Relaxed point defects in Ba3Ni2O6 (I4/mmm)

Each is one defect in a periodic cell, named by the atoms that it adds and removes. Nearby atoms may have rearranged, and its site needn't be the most stable one. Unless it was free, the lattice is the bulk crystal's, which may come from another functional.

One interstitial O atom (Ba24Ni16O49), relaxed in r2SCAN with the lattice free:
89
Lattice="0 -7.8264 0 -7.8264 -7.8264 0 19.5659 19.5659 -21.4622" pbc="T T T"
O 11.74 5.871 -19.564
O 13.699 7.823 -19.559
O 11.74 9.775 -19.564
O 15.653 9.778 -19.559
O 13.701 11.737 -19.564
O 17.605 11.737 -19.564
O 15.653 13.695 -19.559
O 17.608 15.65 -19.559
Ni 9.784 5.866 -19.247
Ni 9.784 9.781 -19.247
Ni 13.696 9.781 -19.247
Ni 13.696 13.692 -19.247
Ba 11.74 7.823 -17.59
Ba 11.74 11.737 -17.569
Ba 15.653 11.737 -17.59
Ba 15.653 15.65 -17.572
O 9.774 5.877 -17.332
O 9.774 9.77 -17.332
O 13.707 9.77 -17.332
O 13.707 13.703 -17.332
O 11.74 11.737 -14.895
O 7.827 3.91 -14.805
O 11.74 7.823 -14.805
Ba 5.875 1.949 -14.617
Ba 5.875 5.871 -14.617
Ba 9.779 5.871 -14.617
O 7.827 7.823 -14.646
Ba 9.779 9.775 -14.617
Ni 7.827 3.91 -12.984
Ni 11.74 7.823 -12.984
Ni 11.74 11.737 -12.988
Ni 7.827 7.823 -12.767
O 3.914 -1.934 -12.669
O 5.769 -0.003 -12.665
O 3.914 1.927 -12.669
O 7.827 2.055 -12.665
O 5.896 3.91 -12.669
O 9.758 3.91 -12.669
O 7.827 5.765 -12.665
O 9.885 7.823 -12.665
Ba 5.908 1.916 -10.734
Ba 5.908 5.904 -10.734
Ba 9.746 5.904 -10.734
O 7.827 7.823 -10.734
Ba 9.746 9.743 -10.734
O 1.931 -3.916 -8.799
O 3.914 -1.934 -8.799
O 2.059 -0.003 -8.803
O 5.769 -0.003 -8.803
O 3.914 1.927 -8.799
O 7.827 2.055 -8.803
O 5.896 3.91 -8.799
O 7.827 5.765 -8.803
Ni 7.827 7.823 -8.701
Ni 0.001 -3.916 -8.483
Ni 3.914 -0.003 -8.483
Ni 3.914 3.91 -8.48
Ba 1.953 -1.955 -6.85
Ba 1.953 1.949 -6.85
Ba 5.875 1.949 -6.85
Ba 5.875 5.871 -6.85
O 0.001 -0.003 -6.821
O 0.001 -3.916 -6.663
O 3.914 -0.003 -6.663
O 3.914 3.91 -6.573
O -1.946 -5.883 -4.136
O -1.946 -1.95 -4.136
O 1.947 -1.95 -4.136
O 1.947 1.944 -4.136
Ba -3.913 -7.829 -3.877
Ba -3.913 -3.916 -3.899
Ba 0.001 -3.916 -3.877
Ba 0.001 -0.003 -3.895
Ni -1.957 -5.872 -2.22
Ni -1.957 -1.96 -2.22
Ni 1.958 -1.96 -2.22
Ni 1.958 1.954 -2.22
O -5.874 -11.743 -1.903
O -3.913 -9.781 -1.903
O -5.872 -7.829 -1.909
O -1.954 -7.829 -1.909
O -3.913 -5.877 -1.903
O 0.001 -5.875 -1.909
O -1.951 -3.916 -1.903
O 0.001 -1.957 -1.909
Ba -3.913 -7.829 -0.003
Ba -3.913 -3.916 -0.005
Ba 0.001 -3.916 -0.003
Ba 0.001 -0.003 0

One O vacancy (Ba30Ni20O59, net moment 3.5 μB), relaxed in r2SCAN:
109
Lattice="-3.9047 -7.8094 0 7.8094 -3.9047 0 -11.7141 -15.6188 21.5489" pbc="T T T"
O 2.045 -9.88 0.178
O 0.139 -5.938 1.806
O -2.057 -4.127 1.824
O -0.174 -9.79 1.866
Ni 1.656 -9.443 1.944
O -2.081 -7.754 1.919
O 2.16 -7.676 1.902
O 4.07 -5.749 1.931
O 1.926 -3.907 1.91
O -0.135 -1.914 1.915
Ni -2.044 -9.739 2.213
Ni 2.005 -5.817 2.21
Ni 5.847 -6.205 2.285
Ni -1.665 -5.93 2.271
O 2.039 -9.878 3.675
Ba -3.83 -11.741 3.999
Ba -0.057 -11.7 3.952
Ba -3.884 -7.872 4.021
Ba -0.02 -7.821 4.007
Ba 3.881 -7.804 4.011
O 1.943 -13.63 4.091
O -2.001 -5.878 4.111
O -1.993 -9.747 4.184
O 1.965 -5.862 4.173
O -0.011 -15.651 6.614
O -3.911 -11.731 6.628
O 0.014 -11.717 6.618
O -3.918 -7.819 6.619
O 0.017 -7.839 6.603
Ba -5.856 -13.683 6.925
Ba -1.948 -13.679 6.922
Ba -5.863 -9.781 6.923
Ba -1.954 -9.779 6.926
Ba 1.953 -9.786 6.961
Ni -3.904 -15.635 8.558
Ni 0 -15.636 8.565
Ni -3.904 -11.732 8.565
Ni -0.003 -11.733 8.562
Ni -3.902 -7.832 8.566
O -5.856 -15.635 8.887
O -1.951 -15.644 8.889
O -7.815 -13.686 8.891
O -3.906 -13.682 8.889
O 0.003 -13.683 8.888
O -5.86 -11.732 8.886
O -1.952 -11.732 8.892
O 1.953 -11.729 8.883
O -3.909 -9.78 8.893
O 0.009 -9.784 8.89
Ba -1.952 -17.592 10.791
Ba -5.858 -13.685 10.781
Ba -1.954 -13.687 10.781
Ba -5.857 -9.778 10.783
Ba -1.95 -9.779 10.782
O -7.804 -17.589 12.685
O -3.909 -17.592 12.688
O -9.761 -15.639 12.688
O -5.856 -15.641 12.687
O -1.952 -15.64 12.684
O -7.807 -13.685 12.683
O -3.905 -13.685 12.684
O -0.003 -13.686 12.681
O -5.857 -11.73 12.681
O -1.953 -11.73 12.687
Ni -3.907 -19.543 13.004
Ni -7.806 -15.64 13.004
Ni -3.906 -15.639 13.004
Ni -7.809 -11.732 12.997
Ni -3.903 -11.732 13.003
Ba -9.765 -17.588 14.672
Ba -5.857 -17.591 14.679
Ba -1.948 -17.593 14.672
Ba -5.854 -13.681 14.671
Ba -1.955 -13.69 14.671
O -7.803 -19.535 14.906
O -3.913 -19.538 14.908
O -7.8 -15.644 14.908
O -3.91 -15.646 14.909
O -7.81 -11.733 14.896
O -9.761 -21.476 17.384
O -5.857 -21.514 17.386
O -9.781 -17.589 17.383
O -9.744 -13.687 17.383
Ba -11.71 -19.541 17.597
Ba -7.797 -19.535 17.622
Ba -3.912 -19.532 17.613
O -5.855 -17.596 17.557
Ba -7.801 -15.653 17.615
Ba -3.921 -15.649 17.613
Ni -13.649 -21.481 19.285
Ni -9.77 -21.481 19.288
Ni -5.853 -21.514 19.287
Ni -9.772 -17.601 19.291
Ni -5.857 -17.599 19.472
O -7.709 -25.397 19.614
O -5.839 -23.451 19.616
O -9.777 -23.359 19.61
O -11.709 -21.477 19.62
O -7.814 -21.503 19.612
O -5.856 -19.651 19.617
O -9.76 -19.537 19.641
O -11.719 -17.592 19.636
O -7.897 -17.596 19.611
O -9.771 -15.631 19.618
Ba -11.72 -23.458 21.42
Ba -7.839 -23.439 21.41
Ba -3.905 -19.545 21.408
Ba -11.695 -19.54 21.497
Ba -7.808 -19.513 21.459
